Relaxed surfaces of FeCuAl (P4/nmm)

Miller indices refer to the conventional cell with roughly a = 3.0 Å, c = 8.4 Å. A slab's termination, or an adsorbate's site, needn't be the most stable one. Unless it was free, the lattice is the bulk crystal's, which may come from another functional.

A (103) slab (10 Al, 10 Cu and 10 Fe atoms, net moment 21.8 μB), relaxed in RPBE:
30
Lattice="2.9964 0 0 0 12.4352 0 0 0 22.5441" pbc="T T F"
Al 2.247 2.001 7.086
Cu 0.749 4.08 7.111
Fe 0.749 12.316 7.078
Cu 2.247 6.172 7.167
Al 0.749 8.291 7.173
Fe 2.247 10.405 7.185
Fe 0.749 10.18 9.148
Al 2.247 12.26 9.146
Cu 0.749 1.92 9.241
Cu 2.247 4.027 9.182
Al 0.749 6.146 9.243
Fe 2.247 8.23 9.305
Fe 0.749 8.015 11.242
Al 2.247 10.099 11.235
Cu 0.749 12.193 11.23
Cu 2.247 1.847 11.314
Al 0.749 3.941 11.309
Fe 2.247 6.025 11.302
Fe 0.749 5.81 13.239
Al 2.247 7.894 13.301
Cu 2.247 12.12 13.303
Al 0.749 1.78 13.398
Fe 2.247 3.861 13.396
Cu 0.749 10.013 13.363
Fe 0.749 3.635 15.359
Al 2.247 5.749 15.371
Cu 0.749 7.868 15.377
Cu 2.247 9.96 15.433
Fe 2.247 1.724 15.466
Al 0.749 12.039 15.458

A (103) slab with O added as an adsorbate (30 Al, 30 Cu, 30 Fe and 1 O atoms, net moment 66.3 μB), relaxed in RPBE with the first 54 atoms held:
91
Lattice="8.9893 0 0 0 12.4352 0 0 0 22.5441" pbc="T T F"
Al 2.247 2.001 5.836
Al 5.244 2.001 5.836
Al 8.24 2.001 5.836
Fe 0.749 12.316 5.828
Fe 3.746 12.316 5.828
Fe 6.742 12.316 5.828
Cu 0.749 4.08 5.861
Cu 3.746 4.08 5.861
Cu 6.742 4.08 5.861
Cu 2.247 6.172 5.917
Cu 5.244 6.172 5.917
Cu 8.24 6.172 5.917
Al 0.749 8.291 5.923
Al 3.746 8.291 5.923
Al 6.742 8.291 5.923
Fe 2.247 10.405 5.935
Fe 5.244 10.405 5.935
Fe 8.24 10.405 5.935
Cu 2.247 4.027 7.932
Cu 5.244 4.027 7.932
Cu 8.24 4.027 7.932
Fe 0.749 10.18 7.898
Fe 3.746 10.18 7.898
Fe 6.742 10.18 7.898
Al 2.247 12.26 7.896
Al 5.244 12.26 7.896
Al 8.24 12.26 7.896
Cu 0.749 1.92 7.991
Cu 3.746 1.92 7.991
Cu 6.742 1.92 7.991
Al 0.749 6.146 7.993
Al 3.746 6.146 7.993
Al 6.742 6.146 7.993
Fe 2.247 8.23 8.055
Fe 5.244 8.23 8.055
Fe 8.24 8.23 8.055
Fe 0.749 8.015 9.992
Fe 3.746 8.015 9.992
Fe 6.742 8.015 9.992
Al 2.247 10.099 9.985
Al 5.244 10.099 9.985
Al 8.24 10.099 9.985
Cu 0.749 12.193 9.98
Cu 3.746 12.193 9.98
Cu 6.742 12.193 9.98
Cu 2.247 1.847 10.064
Cu 5.244 1.847 10.064
Cu 8.24 1.847 10.064
Al 0.749 3.941 10.059
Al 3.746 3.941 10.059
Al 6.742 3.941 10.059
Fe 2.247 6.025 10.052
Fe 5.244 6.025 10.052
Fe 8.24 6.025 10.052
Fe 0.749 5.821 11.98
Fe 3.755 5.81 11.982
Fe 6.732 5.81 11.982
Al 5.244 7.896 12.043
Cu 5.244 12.148 12.019
Al 0.749 1.799 12.126
Fe 2.257 3.863 12.14
Fe 8.231 3.863 12.14
Al 2.266 7.898 12.059
Al 8.222 7.898 12.059
Cu 0.749 9.979 12.13
Cu 3.769 10.04 12.074
Cu 6.719 10.04 12.074
Cu 2.192 12.122 12.106
Cu 8.295 12.122 12.106
Al 3.727 1.774 12.163
Al 6.76 1.774 12.163
Fe 5.244 3.846 12.152
Fe 0.749 3.717 14.035
Fe 3.729 3.634 14.116
Fe 6.759 3.634 14.116
Al 5.244 5.71 14.122
Al 2.253 5.772 14.112
Al 8.235 5.773 14.112
Cu 3.786 7.819 14.143
Cu 6.702 7.819 14.143
Cu 0.749 7.895 14.122
Fe 5.244 1.723 14.234
Cu 2.357 9.914 14.179
Cu 5.244 9.912 14.182
Cu 8.131 9.914 14.18
Al 3.791 12.015 14.166
Al 6.696 12.015 14.166
Fe 2.21 1.696 14.289
Fe 8.278 1.696 14.289
Al 0.749 11.824 14.311
O 0.749 0.905 15.32

A (103) slab (30 Al, 30 Cu and 30 Fe atoms, net moment 65.4 μB), relaxed in RPBE with the first 54 atoms held:
90
Lattice="8.9893 0 0 0 12.4352 0 0 0 22.5441" pbc="T T F"
Al 2.247 2.001 5.836
Al 5.244 2.001 5.836
Al 8.24 2.001 5.836
Fe 0.749 12.316 5.828
Fe 3.746 12.316 5.828
Fe 6.742 12.316 5.828
Cu 0.749 4.08 5.861
Cu 3.746 4.08 5.861
Cu 6.742 4.08 5.861
Cu 2.247 6.172 5.917
Cu 5.244 6.172 5.917
Cu 8.24 6.172 5.917
Al 0.749 8.291 5.923
Al 3.746 8.291 5.923
Al 6.742 8.291 5.923
Fe 2.247 10.405 5.935
Fe 5.244 10.405 5.935
Fe 8.24 10.405 5.935
Cu 2.247 4.027 7.932
Cu 5.244 4.027 7.932
Cu 8.24 4.027 7.932
Fe 0.749 10.18 7.898
Fe 3.746 10.18 7.898
Fe 6.742 10.18 7.898
Al 2.247 12.26 7.896
Al 5.244 12.26 7.896
Al 8.24 12.26 7.896
Cu 0.749 1.92 7.991
Cu 3.746 1.92 7.991
Cu 6.742 1.92 7.991
Al 0.749 6.146 7.993
Al 3.746 6.146 7.993
Al 6.742 6.146 7.993
Fe 2.247 8.23 8.055
Fe 5.244 8.23 8.055
Fe 8.24 8.23 8.055
Fe 0.749 8.015 9.992
Fe 3.746 8.015 9.992
Fe 6.742 8.015 9.992
Al 2.247 10.099 9.985
Al 5.244 10.099 9.985
Al 8.24 10.099 9.985
Cu 0.749 12.193 9.98
Cu 3.746 12.193 9.98
Cu 6.742 12.193 9.98
Cu 2.247 1.847 10.064
Cu 5.244 1.847 10.064
Cu 8.24 1.847 10.064
Al 0.749 3.941 10.059
Al 3.746 3.941 10.059
Al 6.742 3.941 10.059
Fe 2.247 6.025 10.052
Fe 5.244 6.025 10.052
Fe 8.24 6.025 10.052
Fe 0.749 5.812 11.988
Fe 3.746 5.812 11.99
Fe 6.742 5.812 11.99
Al 5.244 7.891 12.048
Cu 2.249 12.12 12.049
Cu 8.238 12.12 12.049
Al 0.749 1.783 12.141
Al 3.741 1.784 12.149
Al 6.747 1.784 12.149
Fe 2.247 3.863 12.145
Fe 5.244 3.863 12.149
Fe 8.24 3.863 12.145
Al 2.25 7.896 12.05
Al 8.237 7.896 12.05
Cu 0.749 10.013 12.123
Cu 3.755 10.018 12.107
Cu 6.733 10.018 12.107
Cu 5.244 12.129 12.051
Fe 0.749 3.646 14.106
Fe 3.739 3.641 14.112
Fe 6.749 3.641 14.112
Al 5.244 5.747 14.122
Al 2.245 5.757 14.121
Al 8.243 5.757 14.121
Cu 0.749 7.882 14.129
Cu 3.754 7.868 14.135
Cu 6.734 7.868 14.135
Fe 2.234 1.729 14.218
Fe 5.244 1.733 14.208
Fe 8.253 1.729 14.218
Cu 2.265 9.969 14.186
Cu 5.244 9.967 14.193
Cu 8.222 9.969 14.187
Al 0.749 12.037 14.201
Al 3.749 12.054 14.212
Al 6.739 12.054 14.212
